Relaxed surfaces of Y3Pd8Sb4 (Fm-3m)

Miller indices refer to the conventional cell with roughly a = 13.3 Å. A slab's termination, or an adsorbate's site, needn't be the most stable one. Unless it was free, the lattice is the bulk crystal's, which may come from another functional.

A (100) slab with C added as an adsorbate (1 C, 32 Pd, 16 Sb and 12 Y atoms), relaxed in RPBE with the first 44 atoms held:
61
Lattice="9.4677 0 0 0 9.4677 0 0 0 27.9134" pbc="T T F"
Y 0 0 6.568
Sb 2.315 2.315 6.755
Sb 7.152 2.315 6.755
Sb 2.315 7.152 6.755
Sb 7.152 7.152 6.755
Y 4.734 4.734 7.15
Pd 4.734 1.612 7.786
Pd 1.612 4.734 7.786
Pd 7.856 4.734 7.786
Pd 4.734 7.856 7.786
Pd 2.284 0 8.49
Pd 7.184 0 8.49
Pd 0 2.284 8.49
Pd 0 7.184 8.49
Sb 0 0 10.08
Sb 4.734 0 10.08
Y 2.602 2.602 10.08
Y 6.866 2.602 10.08
Sb 0 4.734 10.08
Sb 4.734 4.734 10.08
Y 2.602 6.866 10.08
Y 6.866 6.866 10.08
Pd 2.245 0 11.667
Pd 7.223 0 11.667
Pd 0 2.245 11.667
Pd 0 7.223 11.667
Pd 4.734 1.567 12.319
Pd 1.567 4.734 12.319
Pd 7.9 4.734 12.319
Pd 4.734 7.9 12.319
Y 4.734 4.734 13.095
Sb 2.367 2.367 13.427
Sb 7.101 2.367 13.427
Sb 2.367 7.101 13.427
Sb 7.101 7.101 13.427
Y 0 0 13.759
Pd 3.167 0 14.535
Pd 6.301 0 14.535
Pd 0 3.167 14.535
Pd 0 6.301 14.535
Pd 4.734 2.489 15.187
Pd 2.489 4.734 15.187
Pd 6.979 4.734 15.187
Pd 4.734 6.979 15.187
Y 1.944 1.944 16.483
Y 7.44 1.98 16.628
Y 1.98 7.44 16.628
Y 7.346 7.346 16.731
Sb 4.775 4.775 16.823
Sb 4.635 0.043 16.928
Sb 0.043 4.635 16.928
Pd 7.127 4.431 18.114
Pd 4.431 7.127 18.114
Pd 4.456 2.469 18.255
Pd 2.469 4.456 18.255
Sb 9.391 9.391 18.313
Pd 6.71 0.099 18.602
Pd 0.099 6.71 18.602
Pd 2.554 0.542 18.889
Pd 0.542 2.554 18.889
C 2.582 2.582 19.061

A (100) slab with C added as an adsorbate (1 C, 32 Pd, 16 Sb and 12 Y atoms), relaxed in RPBE with the first 44 atoms held:
61
Lattice="9.4677 0 0 0 9.4677 0 0 0 27.9134" pbc="T T F"
Y 0 0 6.568
Sb 2.315 2.315 6.755
Sb 7.152 2.315 6.755
Sb 2.315 7.152 6.755
Sb 7.152 7.152 6.755
Y 4.734 4.734 7.15
Pd 4.734 1.612 7.786
Pd 1.612 4.734 7.786
Pd 7.856 4.734 7.786
Pd 4.734 7.856 7.786
Pd 2.284 0 8.49
Pd 7.184 0 8.49
Pd 0 2.284 8.49
Pd 0 7.184 8.49
Sb 0 0 10.08
Sb 4.734 0 10.08
Y 2.602 2.602 10.08
Y 6.866 2.602 10.08
Sb 0 4.734 10.08
Sb 4.734 4.734 10.08
Y 2.602 6.866 10.08
Y 6.866 6.866 10.08
Pd 2.245 0 11.667
Pd 7.223 0 11.667
Pd 0 2.245 11.667
Pd 0 7.223 11.667
Pd 4.734 1.567 12.319
Pd 1.567 4.734 12.319
Pd 7.9 4.734 12.319
Pd 4.734 7.9 12.319
Y 4.734 4.734 13.095
Sb 2.367 2.367 13.427
Sb 7.101 2.367 13.427
Sb 2.367 7.101 13.427
Sb 7.101 7.101 13.427
Y 0 0 13.759
Pd 3.167 0 14.535
Pd 6.301 0 14.535
Pd 0 3.167 14.535
Pd 0 6.301 14.535
Pd 4.734 2.489 15.187
Pd 2.489 4.734 15.187
Pd 6.979 4.734 15.187
Pd 4.734 6.979 15.187
Y 7.41 2.023 16.697
Y 2.065 2.066 16.732
Sb 9.45 4.734 16.672
Y 2.065 7.402 16.732
Y 7.41 7.444 16.697
Sb 4.736 0 16.828
Sb 4.659 4.734 16.875
Pd 4.826 2.344 18.134
Pd 2.226 4.734 18.134
Pd 4.826 7.124 18.134
Sb 0.033 0 18.254
Pd 7.043 4.734 18.318
Pd 2.755 0 18.652
Pd 6.773 0 18.663
Pd 9.352 2.825 18.82
Pd 9.352 6.643 18.82
C 8.88 4.734 19.142

A (100) slab (32 Pd, 16 Sb and 12 Y atoms), relaxed in RPBE with the first 44 atoms held:
60
Lattice="9.4677 0 0 0 9.4677 0 0 0 27.9134" pbc="T T F"
Y 0 0 6.568
Sb 2.315 2.315 6.755
Sb 7.152 2.315 6.755
Sb 2.315 7.152 6.755
Sb 7.152 7.152 6.755
Y 4.734 4.734 7.15
Pd 4.734 1.612 7.786
Pd 1.612 4.734 7.786
Pd 7.856 4.734 7.786
Pd 4.734 7.856 7.786
Pd 2.284 0 8.49
Pd 7.184 0 8.49
Pd 0 2.284 8.49
Pd 0 7.184 8.49
Sb 0 0 10.08
Sb 4.734 0 10.08
Y 2.602 2.602 10.08
Y 6.866 2.602 10.08
Sb 0 4.734 10.08
Sb 4.734 4.734 10.08
Y 2.602 6.866 10.08
Y 6.866 6.866 10.08
Pd 2.245 0 11.667
Pd 7.223 0 11.667
Pd 0 2.245 11.667
Pd 0 7.223 11.667
Pd 4.734 1.567 12.319
Pd 1.567 4.734 12.319
Pd 7.9 4.734 12.319
Pd 4.734 7.9 12.319
Y 4.734 4.734 13.095
Sb 2.367 2.367 13.427
Sb 7.101 2.367 13.427
Sb 2.367 7.101 13.427
Sb 7.101 7.101 13.427
Y 0 0 13.759
Pd 3.167 0 14.535
Pd 6.301 0 14.535
Pd 0 3.167 14.535
Pd 0 6.301 14.535
Pd 4.734 2.489 15.187
Pd 2.489 4.734 15.187
Pd 6.979 4.734 15.187
Pd 4.734 6.979 15.187
Y 2.055 2.055 16.697
Y 7.418 2.052 16.696
Y 2.052 7.418 16.696
Y 7.411 7.411 16.699
Sb 4.734 0.002 16.82
Sb 0.002 4.734 16.82
Sb 4.735 4.735 16.859
Pd 4.741 2.352 18.129
Pd 2.352 4.741 18.129
Pd 7.119 4.723 18.129
Pd 4.723 7.119 18.129
Sb -0.001 -0.001 18.313
Pd 2.722 0.006 18.647
Pd 0.006 2.722 18.647
Pd 9.467 6.744 18.646
Pd 6.744 9.467 18.646

A (100) slab with O added as an adsorbate (1 O, 32 Pd, 16 Sb and 12 Y atoms), relaxed in RPBE with the first 46 atoms held:
61
Lattice="9.4677 0 0 0 9.4677 0 0 0 27.9134" pbc="T T F"
Pd 2.724 0 6.763
Pd 6.744 0 6.763
Pd 0 2.724 6.763
Pd 0 6.744 6.763
Sb 0 0 7.094
Pd 4.734 2.353 7.282
Pd 2.353 4.734 7.282
Pd 7.115 4.734 7.282
Pd 4.734 7.115 7.282
Sb 4.734 0 8.591
Sb 0 4.734 8.591
Sb 4.734 4.734 8.558
Y 2.05 2.05 8.716
Y 7.418 2.05 8.716
Y 2.05 7.418 8.716
Y 7.418 7.418 8.716
Pd 4.734 2.489 10.226
Pd 2.489 4.734 10.226
Pd 6.979 4.734 10.226
Pd 4.734 6.979 10.226
Pd 3.167 0 10.878
Pd 6.301 0 10.878
Pd 0 3.167 10.878
Pd 0 6.301 10.878
Y 0 0 11.654
Sb 2.367 2.367 11.986
Sb 7.101 2.367 11.986
Sb 2.367 7.101 11.986
Sb 7.101 7.101 11.986
Y 4.734 4.734 12.319
Pd 4.734 1.567 13.095
Pd 1.567 4.734 13.095
Pd 7.9 4.734 13.095
Pd 4.734 7.9 13.095
Pd 2.245 0 13.746
Pd 7.223 0 13.746
Pd 0 2.245 13.746
Pd 0 7.223 13.746
Sb 0 0 15.334
Sb 4.734 0 15.334
Y 2.602 2.602 15.334
Y 6.866 2.602 15.334
Sb 0 4.734 15.334
Sb 4.734 4.734 15.334
Y 2.602 6.866 15.334
Y 6.866 6.866 15.334
Pd 7.195 0.046 16.922
Pd 9.422 2.273 16.922
Pd 0.002 7.21 16.936
Pd 2.258 9.466 16.936
Pd 4.742 1.57 17.646
Pd 1.586 4.745 17.61
Pd 7.897 4.726 17.646
Pd 4.722 7.882 17.61
Y 4.674 4.794 18.287
Sb 2.342 2.354 18.633
Sb 7.114 7.126 18.633
Sb 2.311 7.157 18.643
Sb 7.1 2.368 18.651
Y 9.375 0.092 19.065
O 8.104 1.364 20.089

A (100) slab with O added as an adsorbate (1 O, 32 Pd, 16 Sb and 12 Y atoms), relaxed in RPBE with the first 46 atoms held:
61
Lattice="9.4677 0 0 0 9.4677 0 0 0 27.9134" pbc="T T F"
Pd 2.724 0 6.763
Pd 6.744 0 6.763
Pd 0 2.724 6.763
Pd 0 6.744 6.763
Sb 0 0 7.094
Pd 4.734 2.353 7.282
Pd 2.353 4.734 7.282
Pd 7.115 4.734 7.282
Pd 4.734 7.115 7.282
Sb 4.734 0 8.591
Sb 0 4.734 8.591
Sb 4.734 4.734 8.558
Y 2.05 2.05 8.716
Y 7.418 2.05 8.716
Y 2.05 7.418 8.716
Y 7.418 7.418 8.716
Pd 4.734 2.489 10.226
Pd 2.489 4.734 10.226
Pd 6.979 4.734 10.226
Pd 4.734 6.979 10.226
Pd 3.167 0 10.878
Pd 6.301 0 10.878
Pd 0 3.167 10.878
Pd 0 6.301 10.878
Y 0 0 11.654
Sb 2.367 2.367 11.986
Sb 7.101 2.367 11.986
Sb 2.367 7.101 11.986
Sb 7.101 7.101 11.986
Y 4.734 4.734 12.319
Pd 4.734 1.567 13.095
Pd 1.567 4.734 13.095
Pd 7.9 4.734 13.095
Pd 4.734 7.9 13.095
Pd 2.245 0 13.746
Pd 7.223 0 13.746
Pd 0 2.245 13.746
Pd 0 7.223 13.746
Sb 0 0 15.334
Sb 4.734 0 15.334
Y 2.602 2.602 15.334
Y 6.866 2.602 15.334
Sb 0 4.734 15.334
Sb 4.734 4.734 15.334
Y 2.602 6.866 15.334
Y 6.866 6.866 15.334
Pd 9.43 7.213 16.926
Pd 2.284 9.436 16.855
Pd 7.145 9.459 16.911
Pd 0.076 2.286 16.975
Pd 4.679 1.573 17.627
Pd 7.909 4.722 17.644
Pd 1.586 4.769 17.589
Pd 4.708 7.822 17.631
Y 4.69 4.67 18.369
Sb 7.133 2.31 18.629
Sb 7.146 7.14 18.647
Sb 2.254 7.282 18.624
Sb 2.332 2.17 18.755
Y 9.367 0.007 18.86
O 2.921 4.134 19.359
